Relaxed structures from a DFT study of Sc substituting for Al at the asymmetric 35.4° grain boundary (1 -4 1)/(-11 -4 5) (Σ27) in L12 Al3Sc

They can include metastable forms and reference structures, such as a clean host or a free molecule. Learned potentials proposed many of the starting structures, and made any amorphous part.

A form of the boundary (Al283Sc105), relaxed in r2SCAN:
388
Lattice="13.5538 0 -0.0015 -6.1608 15.6828 0.0021 1.1213 -3.8008 32.2611" pbc="T T T"
Sc 6.777 0 0
Al -3.08 7.841 0
Sc -1.849 10.447 0.004
Al -0.61 13.059 0.011
Al -0.613 1.885 0.47
Al 0.62 4.507 0.482
Al 1.851 7.106 0.494
Al 3.081 9.715 0.489
Al 4.317 12.333 0.483
Al 5.542 14.95 0.487
Al 4.305 1.167 0.922
Sc 5.549 3.789 0.941
Al 6.779 6.402 0.942
Sc 8.013 8.998 0.972
Al -4.321 11.606 0.955
Sc -3.075 14.225 0.958
Al 9.235 0.445 1.448
Al 10.481 3.057 1.43
Al -1.828 5.676 1.454
Al -0.605 8.265 1.499
Al 0.615 10.881 1.483
Al 1.857 13.514 1.455
Sc 1.82 2.327 1.927
Al 5.541 10.15 1.942
Al -5.566 15.388 1.918
Al 3.074 4.927 1.958
Sc 4.313 7.544 1.953
Sc 6.752 12.766 1.953
Al 6.794 1.621 2.397
Al 8.023 4.231 2.403
Al 9.283 6.839 2.406
Al -3.041 9.454 2.42
Al -1.845 12.039 2.422
Al -0.593 14.68 2.376
Sc 11.684 0.873 2.874
Al -0.622 3.484 2.893
Sc 0.614 6.075 2.938
Al 1.854 8.683 2.935
Sc 3.082 11.33 2.891
Al 4.288 13.949 2.916
Al 3.037 0.146 3.294
Al 4.309 2.707 3.301
Al 5.564 5.382 3.341
Al -4.331 13.193 3.332
Al 6.796 7.982 3.4
Al 8.005 10.608 3.383
Sc 10.503 4.652 3.812
Al 9.255 2.047 3.876
Al 0.632 12.529 3.874
Sc 1.845 15.134 3.864
Sc -0.591 9.866 3.951
Al -1.771 7.247 4.052
Al 6.71 14.389 4.329
Al 0.534 1.301 4.408
Al 1.723 3.85 4.427
Al 3.043 6.56 4.412
Al 4.336 9.124 4.381
Al 5.468 11.749 4.389
Al 5.579 0.589 4.717
Sc 9.309 8.478 4.747
Sc -1.873 13.756 4.703
Sc 6.812 3.307 4.81
Al 8.114 5.865 4.848
Al -3.019 11.119 4.916
Al 1.922 10.312 5.19
Al 10.447 -0.106 5.341
Al 11.776 2.497 5.285
Al 3.008 13.01 5.367
Al 4.209 4.239 5.499
Al -0.617 5.043 5.518
Al 0.625 7.629 5.553
Sc 3.028 1.581 5.653
Sc 7.903 12.27 5.712
Al -4.396 14.817 5.655
Sc 5.574 6.835 5.8
Al 6.768 9.505 5.853
Al 9.291 3.639 6.226
Al -0.546 11.77 6.205
Al 8.034 1.128 6.266
Al 10.512 6.195 6.32
Al 5.388 13.302 6.76
Sc 12.894 0.05 6.85
Al 5.461 2.071 6.896
Sc 2.071 5.372 6.882
Al 3.187 8.055 6.865
Sc 4.209 10.695 6.868
Sc -1.71 8.882 7
Al 9.248 10.294 7.052
Al 8.472 7.715 7.271
Sc 0.286 2.83 7.435
Sc -0.038 14.726 7.398
Sc -3.019 12.969 7.459
Al 7.44 5.361 7.578
Al 1.181 9.964 7.581
Al 10.847 1.923 7.688
Al 4.981 4.65 7.947
Al 2.029 12.542 7.872
Sc 9.481 -0.628 8.04
Al 2.977 2.806 8.072
Al 6.804 10.962 8.106
Sc -1.201 5.866 8.502
Al 1.072 7.487 8.487
Sc 7.469 2.755 8.735
Al 9.907 4.399 8.707
Sc 5.941 7.912 8.691
Al -0.441 12.115 8.797
Al 7.578 13.662 8.824
Sc 2.265 0.013 8.957
Al -2.637 10.658 9.13
Al 4.911 1.272 9.229
Al 3.499 6.401 9.371
Al 8.537 9.291 9.388
Al 1.207 4.777 9.525
Sc 4.865 12.602 9.541
Al -1.363 3.259 9.75
Al 2.542 10.866 9.794
Al 7.321 0.158 9.963
Al 9.777 1.689 10.004
Al -2.521 8.079 9.992
Sc -0.095 9.546 10.036
Al -1.41 14.357 10.023
Sc 8.59 6.572 10.169
Al 6.177 5.115 10.301
Al -3.742 12.898 10.3
Sc 12.332 0.427 10.41
Al 1.173 2.11 10.551
Sc 3.693 3.643 10.551
Al 4.922 9.914 10.627
Al 7.381 11.464 10.627
Al 2.423 8.411 10.834
Al 9.821 -0.963 10.994
Al -0.062 6.907 11.012
Sc 1.185 13.2 10.991
Al 11.037 5.416 11.103
Al 8.585 3.887 11.244
Al 6.138 2.407 11.408
Al -1.305 11.739 11.403
Al 3.584 0.901 11.582
Al 1.177 -0.601 11.675
Al 7.29 8.739 11.655
Sc -3.754 10.25 11.677
Sc 4.874 7.25 11.786
Al 6.108 13.609 11.927
Al 2.407 5.777 11.958
Sc -0.042 4.28 12.118
Al 3.642 12.083 12.108
Al 11.061 2.7 12.211
Al 1.174 10.596 12.333
Al 6.086 -0.28 12.494
Sc 8.535 1.234 12.46
Al -1.303 9.063 12.511
Al 9.787 7.572 12.627
Al 7.343 6.094 12.747
Sc -2.523 13.93 12.756
Al 4.891 4.601 12.905
Al 2.406 3.084 13.047
Al -4.978 12.46 12.952
Al -0.054 1.557 13.109
Sc 6.107 10.95 13.125
Al 3.642 9.437 13.234
Al 11.058 0.08 13.305
Sc 1.171 7.926 13.438
Al 8.561 -1.439 13.512
Al -1.294 6.418 13.583
Sc 9.802 4.906 13.688
Al -0.042 12.781 13.712
Al 7.341 3.422 13.859
Sc 4.874 1.917 13.992
Al -2.513 11.289 13.962
Al 2.396 0.425 14.149
Al 8.546 9.763 14.116
Al 6.092 8.271 14.217
Sc 13.505 -1.079 14.332
Al 3.641 6.778 14.37
Al 1.173 5.267 14.534
Al 4.873 13.12 14.506
Al -1.282 3.759 14.65
Sc 2.418 11.609 14.706
Al 9.8 2.251 14.808
Al -0.051 10.117 14.888
Al 7.326 0.745 14.978
Al 4.873 -0.741 15.147
Sc -2.529 8.613 15.053
Al 8.564 7.097 15.175
Sc 6.104 5.601 15.321
Al -3.75 13.454 15.35
Al 3.64 4.101 15.472
Al 7.336 11.954 15.527
Sc 1.18 2.599 15.606
Al 12.27 1.091 15.748
Al 4.867 10.447 15.679
Al 2.418 8.948 15.834
Sc 9.796 -0.409 15.927
Al -0.061 7.446 15.997
Al 7.336 -1.899 16.131
Al -2.522 5.942 16.131
Al 8.572 4.439 16.264
Sc -1.286 12.294 16.335
Al 6.092 2.937 16.427
Al -3.76 10.794 16.513
Al 3.643 1.438 16.583
Al 1.175 -0.069 16.735
Sc 7.331 9.286 16.655
Al 4.871 7.784 16.789
Al 12.261 -1.569 16.912
Sc 2.406 6.284 16.941
Al -0.053 4.787 17.086
Al 3.638 12.626 17.114
Sc 11.04 3.272 17.209
Al 1.184 11.14 17.283
Al 8.562 1.768 17.373
Al -1.29 9.634 17.454
Sc 6.093 0.276 17.556
Al 9.793 8.125 17.612
Al 7.338 6.618 17.727
Al 3.638 -1.235 17.756
Al 4.87 5.107 17.892
Sc -4.994 12.964 17.93
Al 2.419 3.614 18.044
Al -0.035 2.122 18.146
Al 6.115 11.46 18.113
Al 11.024 0.596 18.3
Sc 3.636 9.968 18.269
Al 1.169 8.463 18.403
Al 8.553 -0.896 18.55
Sc -1.292 6.979 18.574
Al 9.805 5.467 18.679
Al -0.051 13.324 18.75
Sc 7.34 3.959 18.823
Al 4.869 2.448 19.027
Al -2.547 11.805 18.956
Sc 2.404 0.935 19.137
Al 6.105 8.801 19.215
Al 8.565 10.328 19.153
Al 13.489 -0.575 19.309
Al 3.62 7.283 19.357
Sc 11.034 -2.045 19.506
Al 1.168 5.791 19.514
Al -1.276 4.313 19.635
Al 9.814 2.822 19.751
Sc -0.024 10.651 19.801
Al 2.425 12.165 19.768
Al 7.337 1.289 19.928
Sc 8.553 7.605 20.144
Al -2.55 9.185 20.051
Al 4.868 -0.199 20.153
Al 2.403 -1.724 20.334
Al 6.104 6.108 20.304
Sc 3.637 4.635 20.475
Sc 12.265 1.635 20.584
Al 1.221 3.146 20.607
Al 7.334 12.486 20.587
Al 4.927 10.984 20.68
Al 9.816 0.146 20.859
Al 2.373 9.478 20.853
Al -0.074 7.998 21.017
Al 8.572 4.978 21.25
Al -2.526 6.469 21.158
Sc 7.326 -1.315 21.27
Al -1.31 12.848 21.268
Al 6.088 3.473 21.428
Al 1.129 0.421 21.634
Al 3.588 1.971 21.635
Sc 4.817 8.242 21.711
Al 7.337 9.775 21.711
Sc -3.822 11.458 21.851
Al 12.252 -1.013 21.961
Al 2.334 6.77 21.96
Sc -0.08 5.313 22.092
Al 9.921 -2.473 22.239
Sc 8.606 2.339 22.226
Al 11.031 3.805 22.269
Al -1.267 10.196 22.258
Al 1.19 11.727 22.299
Al 5.969 1.019 22.467
Al 9.873 8.626 22.511
Sc 3.645 -0.717 22.721
Al 7.304 7.108 22.737
Al -0.027 2.594 22.873
Al 5.012 5.484 22.891
Al 3.599 10.613 23.032
Al 11.148 1.226 23.132
Sc 6.246 11.872 23.305
Al 0.932 -1.777 23.438
Al 8.952 -0.23 23.464
Sc 1.042 9.13 23.526
Sc 2.57 3.973 23.57
Al -1.396 7.486 23.555
Al 7.438 4.398 23.775
Sc 9.712 6.019 23.759
Al 1.707 0.922 24.155
Al 5.534 9.079 24.19
Sc -0.971 12.513 24.222
Al 3.53 7.235 24.315
Al 6.482 -0.657 24.39
Al -2.336 9.962 24.574
Al 7.33 1.921 24.681
Al 1.071 6.524 24.683
Sc 11.53 -1.084 24.802
Sc 8.225 9.055 24.827
Sc 8.548 -2.841 24.864
Al 0.039 4.17 24.99
Al -0.738 1.591 25.21
Sc 10.221 3.003 25.261
Sc 4.302 1.19 25.393
Al 5.324 3.83 25.397
Sc 6.439 6.513 25.38
Al 3.049 9.814 25.366
Sc -4.383 11.835 25.411
Al 3.122 -1.417 25.502
Al -2.002 5.689 25.941
Al -0.78 8.246 26.035
Al 0.476 10.757 25.995
Al 9.056 0.115 26.057
Al 1.742 2.38 26.408
Sc 0.608 -0.385 26.55
Sc 2.936 5.05 26.462
Al 12.907 -2.932 26.607
Sc 5.482 10.304 26.609
Al 7.886 4.256 26.709
Al 9.128 6.842 26.744
Al 4.302 7.646 26.762
Al 5.503 -1.125 26.894
Al -1.936 11.991 26.921
Al -3.265 9.388 26.977
Al 6.588 1.573 27.072
Al 11.529 0.765 27.345
Al 0.397 6.02 27.414
Sc -0.798 3.407 27.514
Sc 1.699 8.578 27.452
Al 2.932 11.295 27.545
Sc 10.383 -1.871 27.558
Al 5.468 5.325 27.85
Al 6.788 8.035 27.835
Al 1.8 -2.504 27.933
Al 3.043 0.136 27.873
Al 4.174 2.761 27.881
Al 7.976 10.584 27.853
Al 10.281 4.638 28.209
Sc 9.102 2.019 28.31
Sc 6.666 -3.249 28.398
Al 7.879 -0.644 28.388
Sc -1.992 7.232 28.45
Al -0.744 9.838 28.386
Al 12.842 -1.309 28.93
Al 0.505 1.277 28.879
Al 1.715 3.903 28.862
Al 2.947 6.503 28.92
Al 4.201 9.178 28.961
Al 5.473 11.739 28.968
Al 4.223 -2.065 29.345
Al 6.656 3.202 29.327
Sc 7.897 5.81 29.323
Sc 5.428 0.555 29.37
Al 9.133 8.401 29.369
Sc -3.173 11.012 29.387
Al 10.356 -0.154 29.839
Al 11.552 2.431 29.842
Al 9.104 -2.795 29.886
Al -0.772 5.046 29.856
Al 0.488 7.654 29.859
Al 1.717 10.264 29.864
Al 14.077 -3.503 30.343
Sc 1.759 -0.881 30.308
Al 2.97 1.735 30.319
Sc 4.198 4.341 30.309
Al 5.437 6.958 30.304
Sc 6.691 9.557 30.335
Al 6.654 -1.629 30.807
Al 7.895 1.003 30.779
Al 9.115 3.62 30.762
Al 10.338 6.209 30.808
Al -1.97 8.828 30.832
Al -0.724 11.44 30.813
Sc 11.586 -2.34 31.303
Al 12.832 0.279 31.306
Sc 0.498 2.887 31.29
Al 1.732 5.483 31.32
Sc 2.962 8.096 31.32
Al 4.206 10.718 31.34
Al 2.969 -3.065 31.775
Al 4.194 -0.448 31.778
Al 5.43 2.17 31.773
Al 6.66 4.779 31.767
Al 7.891 7.377 31.78
Al 9.124 10 31.791
Al 9.121 -1.174 32.251
Sc 10.36 1.438 32.257

A form of the boundary (Al283Sc105), relaxed in r2SCAN:
388
Lattice="13.5538 0 0.005 -6.1608 15.6828 0.0065 1.1501 -3.6171 32.2871" pbc="T T T"
Sc 6.777 0 0
Sc -1.854 10.442 0.021
Al -0.614 13.06 0.024
Al -0.609 1.885 0.462
Al 0.625 4.507 0.465
Al 1.853 7.108 0.483
Al 3.079 9.719 0.493
Al 4.318 12.335 0.493
Al 5.545 14.952 0.489
Al 4.302 1.164 0.92
Sc 5.55 3.783 0.931
Al 6.783 6.399 0.944
Sc 8.012 8.995 0.982
Al -4.326 11.602 0.979
Sc -3.082 14.222 0.971
Al 9.241 0.448 1.444
Al 10.488 3.055 1.408
Al -1.823 5.679 1.437
Al -0.604 8.269 1.492
Al 0.613 10.885 1.486
Al 1.859 13.52 1.459
Sc 1.822 2.329 1.921
Al 3.076 4.927 1.938
Al -5.565 15.389 1.924
Sc 4.315 7.546 1.955
Al 5.541 10.153 1.954
Sc 6.753 12.764 1.969
Al 6.794 1.615 2.383
Al 8.024 4.224 2.376
Al 9.279 6.841 2.412
Al -1.854 12.038 2.437
Al -0.594 14.683 2.38
Al -3.059 9.441 2.464
Sc 11.692 0.882 2.876
Al -0.612 3.488 2.883
Sc 0.625 6.076 2.913
Al 1.853 8.688 2.93
Sc 3.079 11.337 2.898
Al 4.292 13.957 2.922
Al 3.036 0.15 3.301
Al 4.309 2.709 3.297
Al 5.559 5.372 3.327
Al 6.798 7.983 3.42
Al 8.011 10.586 3.418
Al -4.333 13.19 3.351
Sc 10.507 4.639 3.772
Al 9.26 2.047 3.861
Sc -0.594 9.879 3.943
Al 0.631 12.542 3.868
Sc 1.847 15.146 3.867
Al -1.765 7.255 4.001
Al 6.714 14.393 4.339
Al 0.545 1.311 4.412
Al 1.745 3.857 4.421
Al 3.038 6.559 4.388
Al 4.323 9.143 4.375
Al 5.475 11.746 4.402
Al 5.58 0.596 4.723
Sc -1.874 13.765 4.712
Sc 6.809 3.285 4.765
Al 8.082 5.824 4.792
Sc 9.287 8.418 4.867
Al -3.016 11.106 4.95
Al 1.905 10.306 5.199
Al 10.451 -0.089 5.339
Al 11.783 2.516 5.286
Al 3.008 13.019 5.368
Al 4.223 4.238 5.514
Al -0.563 5.034 5.488
Al 0.617 7.632 5.516
Sc 3.04 1.586 5.667
Sc 7.912 12.273 5.732
Al -4.399 14.825 5.671
Sc 5.527 6.832 5.764
Al 6.742 9.526 5.853
Al 9.272 3.656 6.218
Al 10.625 6.068 6.18
Al -0.512 11.812 6.209
Al 8.048 1.166 6.273
Sc 12.889 0.082 6.846
Al 3.177 8.103 6.831
Al 5.384 13.335 6.757
Al 5.479 2.123 6.894
Sc 2.1 5.424 6.873
Sc 4.215 10.729 6.88
Sc -1.585 9.012 6.996
Al 9.237 10.26 7.102
Sc -0.029 14.784 7.406
Sc 0.322 2.853 7.457
Sc -3.018 12.983 7.465
Al 7.571 5.64 7.553
Al 1.269 10.062 7.642
Al 10.903 2.005 7.713
Al 9.416 7.633 7.787
Al 5.088 4.742 7.918
Al 2.071 12.639 7.906
Al 3.027 2.891 8.046
Sc 9.52 -0.537 8.062
Al 6.803 11.003 8.139
Sc -1.24 6.017 8.511
Al 1.084 7.564 8.472
Sc 6.124 7.99 8.613
Sc 7.485 2.889 8.719
Al 9.9 4.549 8.688
Al -0.42 12.184 8.801
Al 7.604 13.721 8.815
Sc 2.283 0.092 8.95
Al 4.935 1.356 9.235
Al -2.624 10.726 9.158
Al 3.571 6.524 9.316
Al 1.212 4.884 9.509
Al 8.529 9.416 9.491
Sc 4.892 12.701 9.554
Al -1.351 3.388 9.743
Al 2.578 10.966 9.832
Al 7.343 0.26 9.957
Al 9.784 1.798 10.005
Al -2.518 8.189 10.03
Al -1.386 14.443 10.032
Sc -0.067 9.634 10.058
Al 6.204 5.214 10.304
Sc 8.601 6.666 10.305
Al -3.718 12.989 10.314
Sc 12.353 0.533 10.374
Al 1.198 2.207 10.542
Sc 3.721 3.749 10.529
Al 4.978 9.987 10.571
Al 7.399 11.587 10.66
Al 2.448 8.495 10.827
Al 9.847 -0.861 11.005
Al -0.05 7 11.016
Sc 1.21 13.297 10.996
Al 11.064 5.509 11.137
Al 8.6 3.976 11.261
Al 6.158 2.502 11.409
Al -1.277 11.835 11.417
Al 3.605 0.999 11.58
Al 1.195 -0.503 11.676
Al 7.316 8.841 11.729
Sc -3.727 10.355 11.717
Sc 4.906 7.348 11.78
Al 2.435 5.877 11.945
Al 6.129 13.717 11.942
Sc -0.014 4.376 12.12
Al 3.67 12.185 12.122
Al 11.084 2.799 12.211
Al 1.202 10.694 12.348
Al 6.108 -0.182 12.496
Sc 8.555 1.333 12.468
Al -1.271 9.172 12.544
Al 9.814 7.682 12.683
Al 7.351 6.191 12.798
Sc -2.499 14.027 12.765
Al 4.91 4.7 12.904
Al 2.433 3.183 13.038
Al -4.96 12.566 12.975
Al -0.031 1.654 13.103
Sc 6.122 11.05 13.141
Al 3.665 9.533 13.234
Al 11.081 0.182 13.312
Sc 1.198 8.022 13.441
Al 8.586 -1.34 13.52
Al -1.267 6.514 13.598
Sc 9.82 5.005 13.706
Al -0.018 12.878 13.724
Al 7.359 3.517 13.877
Sc 4.894 2.014 14
Al -2.487 11.393 13.988
Al 2.42 0.523 14.151
Al 6.105 8.371 14.246
Al 8.563 9.865 14.151
Sc 13.528 -0.976 14.347
Al 3.665 6.876 14.372
Al 1.2 5.365 14.532
Al 4.897 13.22 14.519
Al -1.258 3.856 14.654
Sc 2.444 11.709 14.719
Al 9.819 2.349 14.817
Al -0.024 10.215 14.904
Al 7.346 0.845 14.989
Sc -2.505 8.716 15.08
Al 4.896 -0.642 15.158
Al 8.58 7.199 15.209
Sc 6.12 5.698 15.346
Al -3.726 13.555 15.365
Al 3.663 4.198 15.477
Al 7.355 12.054 15.545
Sc 1.206 2.695 15.601
Al 4.89 10.548 15.696
Al 12.293 1.189 15.754
Al 2.444 9.049 15.843
Sc 9.816 -0.31 15.936
Al -0.034 7.545 16.006
Al 7.358 -1.8 16.144
Al -2.499 6.042 16.144
Al 8.589 4.538 16.283
Al 6.111 3.035 16.445
Sc -1.261 12.394 16.352
Al -3.737 10.895 16.534
Al 3.665 1.536 16.593
Al 1.2 0.029 16.744
Sc 7.349 9.389 16.687
Al 4.892 7.886 16.811
Al 12.281 -1.471 16.924
Sc 2.436 6.386 16.943
Al -0.025 4.885 17.08
Al 3.659 12.726 17.131
Sc 11.06 3.368 17.208
Al 1.209 11.239 17.299
Al 8.579 1.869 17.385
Al -1.264 9.735 17.472
Sc 6.111 0.375 17.57
Al 9.813 8.227 17.635
Al 3.658 -1.137 17.77
Al 7.355 6.719 17.756
Al 4.89 5.208 17.917
Sc -4.973 13.06 17.942
Al 2.45 3.713 18.042
Al -0.008 2.219 18.138
Al 6.135 11.561 18.137
Al 11.042 0.691 18.301
Sc 3.661 10.07 18.289
Al 1.196 8.567 18.412
Al 8.573 -0.794 18.564
Sc -1.265 7.079 18.583
Al 9.823 5.57 18.691
Sc 7.357 4.062 18.847
Al -0.031 13.424 18.769
Al -2.526 11.901 18.976
Sc 2.433 1.034 19.147
Al 4.89 2.55 19.055
Al 8.586 10.43 19.185
Al 13.515 -0.482 19.314
Al 6.122 8.901 19.25
Al 3.645 7.384 19.385
Sc 11.054 -1.943 19.523
Al 1.204 5.893 19.491
Al -1.259 4.402 19.606
Al 9.826 2.911 19.745
Sc 0 10.751 19.82
Al 2.448 12.265 19.793
Al 7.353 1.389 19.941
Al -2.529 9.285 20.077
Al 4.885 -0.101 20.167
Sc 8.569 7.708 20.169
Al 2.426 -1.633 20.347
Al 6.12 6.206 20.344
Sc 3.649 4.736 20.509
Sc 12.282 1.729 20.572
Al 1.239 3.243 20.56
Al 7.36 12.587 20.612
Al 4.95 11.085 20.709
Al 9.832 0.249 20.872
Al 2.397 9.581 20.88
Al -0.045 8.107 21.027
Al -2.509 6.575 21.152
Sc 7.345 -1.213 21.293
Al 8.605 5.083 21.272
Al -1.292 12.945 21.284
Al 6.107 3.589 21.462
Al 1.156 0.497 21.629
Al 3.577 2.096 21.717
Al 7.357 9.877 21.746
Sc 4.834 8.335 21.76
Sc -3.798 11.551 21.914
Al 12.273 -0.906 21.974
Sc -0.046 5.418 21.983
Al 2.351 6.869 21.985
Sc 8.622 2.449 22.231
Al 9.941 -2.359 22.257
Al 11.073 3.895 22.259
Al -1.229 10.285 22.284
Al 1.212 11.823 22.332
Al 5.977 1.118 22.457
Al 9.906 8.696 22.545
Sc 3.663 -0.617 22.735
Al 0.026 2.668 22.797
Al 7.343 7.2 22.78
Al 4.984 5.56 22.973
Al 11.179 1.358 23.13
Al 3.62 10.728 23.054
Sc 6.272 11.992 23.339
Al 0.951 -1.637 23.474
Al 8.975 -0.1 23.487
Al -1.344 7.534 23.6
Sc 1.07 9.195 23.57
Sc 2.431 4.094 23.675
Al 7.471 4.52 23.816
Sc 9.795 6.067 23.778
Al 1.752 1.081 24.149
Al 5.528 9.193 24.243
Sc -0.965 12.621 24.227
Al 6.484 -0.556 24.383
Al 3.467 7.342 24.371
Al -0.86 4.45 24.501
Al 7.286 2.022 24.647
Al -2.348 10.079 24.575
Al 0.984 6.444 24.736
Sc 11.573 -0.899 24.824
Sc 8.233 9.231 24.832
Sc 8.584 -2.7 24.882
Al -0.682 1.824 25.187
Sc 10.14 3.072 25.293
Sc 4.34 1.355 25.409
Sc 6.455 6.66 25.415
Al 3.076 9.961 25.395
Sc -4.334 12.002 25.443
Al 3.171 -1.252 25.532
Al 5.378 3.98 25.458
Al 0.507 10.918 26.015
Al 9.067 0.271 26.08
Al -2.07 6.016 26.109
Al -0.717 8.428 26.07
Al 1.813 2.558 26.436
Sc 3.028 5.251 26.524
Al 12.954 -2.741 26.618
Sc 0.643 -0.189 26.557
Sc 5.515 10.498 26.622
Al 7.938 4.452 26.773
Al 9.118 7.049 26.801
Al 4.332 7.846 26.775
Al 5.547 -0.935 26.921
Al -1.896 12.173 26.95
Al -3.228 9.568 27.002
Al 6.65 1.778 27.09
Al 11.571 0.977 27.339
Sc -0.732 3.666 27.422
Al 0.473 6.26 27.497
Sc 1.746 8.799 27.524
Sc 10.429 -1.681 27.577
Al 2.975 11.487 27.566
Al 1.841 -2.309 27.949
Al 3.081 0.338 27.887
Al 4.232 2.941 27.914
Al 5.517 5.525 27.9
Al 6.81 8.227 27.868
Al 8.01 10.773 27.877
Sc 9.149 2.205 28.346
Al 10.32 4.828 28.288
Sc 6.708 -3.062 28.422
Al 7.924 -0.458 28.42
Al -0.705 10.037 28.428
Sc -1.952 7.445 28.517
Al 12.888 -1.106 28.938
Al 0.544 1.498 28.871
Al 1.757 4.101 28.869
Al 2.996 6.712 28.962
Al 4.246 9.375 28.992
Al 5.519 11.934 28.988
Al 4.263 -1.874 29.366
Sc 5.476 0.746 29.391
Al 6.702 3.395 29.359
Sc 7.93 6.007 29.376
Al 9.167 8.596 29.406
Sc -3.137 11.202 29.412
Al 11.614 2.643 29.825
Al 9.149 -2.599 29.908
Al 10.409 0.045 29.851
Al -0.724 5.242 29.877
Al 0.531 7.86 29.913
Al 1.761 10.469 29.905
Sc 1.802 -0.681 30.32
Al 3.014 1.931 30.334
Sc 4.24 4.538 30.333
Al 14.12 -3.306 30.365
Al 5.479 7.156 30.351
Sc 6.733 9.755 30.367
Al 6.696 -1.436 30.829
Al 7.942 1.199 30.803
Al 9.16 3.815 30.796
Al -0.685 11.635 30.844
Al 10.379 6.404 30.851
Al -1.933 9.029 30.88
Sc 11.637 -2.138 31.318
Al 12.881 0.482 31.31
Sc 0.543 3.089 31.307
Al 1.772 5.685 31.344
Sc 3.006 8.301 31.357
Al 4.253 10.92 31.368
Al 3.01 -2.869 31.799
Al 4.237 -0.251 31.795
Al 5.476 2.365 31.795
Al 6.702 4.976 31.806
Al 7.93 7.577 31.824
Al 9.164 10.198 31.827
Al 9.169 -0.976 32.265
Sc 10.409 1.642 32.267
Al -1.93 4.224 32.287
